Relaxed structures: P4mm BaTiO3(100) on Pm-3m KZnF3(100)

1 cell of BaTiO3(100) on 1 of KZnF3(100), with [001] along [010]; the film is strained by +1.5% and −0.1% in the plane and −0.2% along its normal. The learned potential PET-MAD placed the film on the substrate, for up to three pairs of terminations. DFT then relaxed up to 6 Å on each side of the interface, with the rest of the substrate held and the rest of the film rigid, and the same atoms of each slab alone.

The strained slab of P4mm BaTiO3(100) alone (5 Ba, 15 O and 5 Ti atoms), relaxed in r2SCAN+rVV10:
25
Lattice="4.0344 0 0 0 4.0344 0 0 0 32" pbc="T T F"
O 1.99 2.045 7.103
Ba 0.036 3.995 7.157
O 2.013 0.04 9.008
Ti 2.085 1.945 8.992
O 3.996 2.022 9.008
O 1.991 2.043 11.022
Ba 0.032 4 11.037
O 2.001 0.072 12.995
Ti 2.112 1.914 12.993
O 3.968 2.054 12.994
O 1.99 2.045 14.979
Ba 0.038 3.997 14.978
O 2.001 0.072 16.964
Ti 2.112 1.914 16.963
O 3.968 2.054 16.964
O 1.99 2.045 18.949
Ba 0.038 3.997 18.948
O 1.997 0.075 20.92
Ti 2.117 1.913 20.904
O 3.963 2.04 20.921
O 1.987 2.048 22.901
Ba 0.033 4 22.988
Ti 2.115 1.919 24.774
O 1.964 0.121 24.893
O 3.914 2.071 24.892

The interface (5 Ba, 15 F, 5 K, 15 O, 5 Ti and 5 Zn atoms), relaxed in r2SCAN+rVV10:
50
Lattice="4.0344 0 0 0 4.0344 0 0 0 51.2" pbc="T T F"
F 4.028 2.02 6.631
F 2.008 4.033 6.628
Zn 2.01 2.018 6.696
K 4.029 4.034 8.615
F 2.013 2.017 8.683
F 2.013 0.002 10.694
Zn 2.013 2.019 10.698
F 4.03 2.017 10.693
K 0 0 12.708
F 2.017 2.017 12.708
F 2.017 0 14.725
F 0 2.017 14.725
Zn 2.017 2.017 14.725
K 0 0 16.743
F 2.017 2.017 16.743
F 2.017 0 18.76
F 0 2.017 18.76
Zn 2.017 2.017 18.76
K 0.003 0 20.769
F 2.018 2.018 20.773
F 2.025 0.002 22.779
F 0.003 2.013 22.779
Zn 2.021 2.017 22.786
F 1.993 2.048 24.814
K 0.032 4.007 24.772
O 2.024 0.064 26.791
O 3.978 2.019 26.791
Ti 2.161 1.882 26.851
Ba 0.075 3.968 28.727
O 2.023 2.02 28.767
O 2.041 0.038 30.749
O 4.007 2.003 30.749
Ti 2.153 1.889 30.756
O 2.027 2.016 32.723
Ba 0.076 3.967 32.721
O 2.039 0.043 34.708
Ti 2.15 1.885 34.706
O 4.006 2.025 34.707
O 2.027 2.016 36.692
Ba 0.076 3.967 36.691
O 2.039 0.043 38.677
Ti 2.15 1.885 38.676
O 4.006 2.025 38.677
O 2.027 2.017 40.642
Ba 0.075 3.968 40.633
O 2.048 0.013 42.663
Ti 2.126 1.913 42.678
O 4.031 1.994 42.663
Ba 0.081 3.962 44.512
O 2.023 2.019 44.563

The strained slab of P4mm BaTiO3(100) alone (5 Ba, 15 O and 5 Ti atoms), relaxed in r2SCAN+rVV10:
25
Lattice="4.0344 0 0 0 4.0344 0 0 0 32" pbc="T T F"
O 2.001 0.095 7.116
O 3.954 2.047 7.116
Ti 2.152 1.896 7.227
Ba 0.067 3.981 9.008
O 2.025 2.024 9.094
O 2.04 0.043 11.079
Ti 2.158 1.891 11.094
O 4.006 2.009 11.078
Ba 0.077 3.971 13.05
O 2.029 2.019 13.051
O 2.04 0.046 15.036
Ti 2.152 1.888 15.035
O 4.008 2.028 15.036
O 2.029 2.019 17.021
Ba 0.077 3.971 17.019
O 2.04 0.046 19.005
Ti 2.152 1.888 19.004
O 4.008 2.028 19.005
O 2.029 2.02 20.97
Ba 0.076 3.971 20.962
O 2.049 0.016 22.991
Ti 2.128 1.917 23.006
O 4.032 1.998 22.991
Ba 0.082 3.966 24.84
O 2.024 2.023 24.892

The interface (5 Ba, 15 F, 5 K, 15 O, 5 Ti and 5 Zn atoms), relaxed in r2SCAN+rVV10:
50
Lattice="4.0344 0 0 0 4.0344 0 0 0 51.2" pbc="T T F"
F 2.012 2.016 6.577
K 4.032 4.032 6.746
F 2.014 0 8.614
Zn 2.014 2.017 8.571
F 4.032 2.014 8.614
F 2.016 2.016 10.6
K 4.033 4.03 10.636
F 2.017 0 12.616
F 0 2.017 12.616
Zn 2.017 2.017 12.616
K 0 0 14.633
F 2.017 2.017 14.633
F 2.017 0 16.65
F 0 2.017 16.65
Zn 2.017 2.017 16.65
K 0 0 18.667
F 2.017 2.017 18.667
F 2.019 0 20.668
F 0.002 2.018 20.687
Zn 2.019 2.018 20.682
K 0.005 0.007 22.679
F 2.021 2.019 22.697
F 2.023 0.001 24.475
Zn 2.028 2.056 24.713
F 0.004 1.945 24.882
O 2.013 1.854 26.765
Ti 0.059 1.634 26.92
O 0.019 3.922 26.947
O 0.009 1.829 28.82
Ba 2.064 3.758 28.763
Ti 0.125 1.688 30.812
O 1.981 1.803 30.796
O 0.014 3.873 30.807
O 0.001 1.816 32.775
Ba 2.084 3.768 32.774
Ti 0.124 1.685 34.758
O 1.98 1.825 34.759
O 0.012 3.877 34.76
O 0.001 1.816 36.744
Ba 2.084 3.768 36.743
Ti 0.124 1.685 38.728
O 1.98 1.825 38.728
O 0.012 3.877 38.729
O 0.001 1.817 40.694
Ba 2.083 3.768 40.685
Ti 0.1 1.713 42.729
O 2.005 1.794 42.715
O 0.021 3.847 42.715
O 4.031 1.819 44.615
Ba 2.089 3.762 44.564
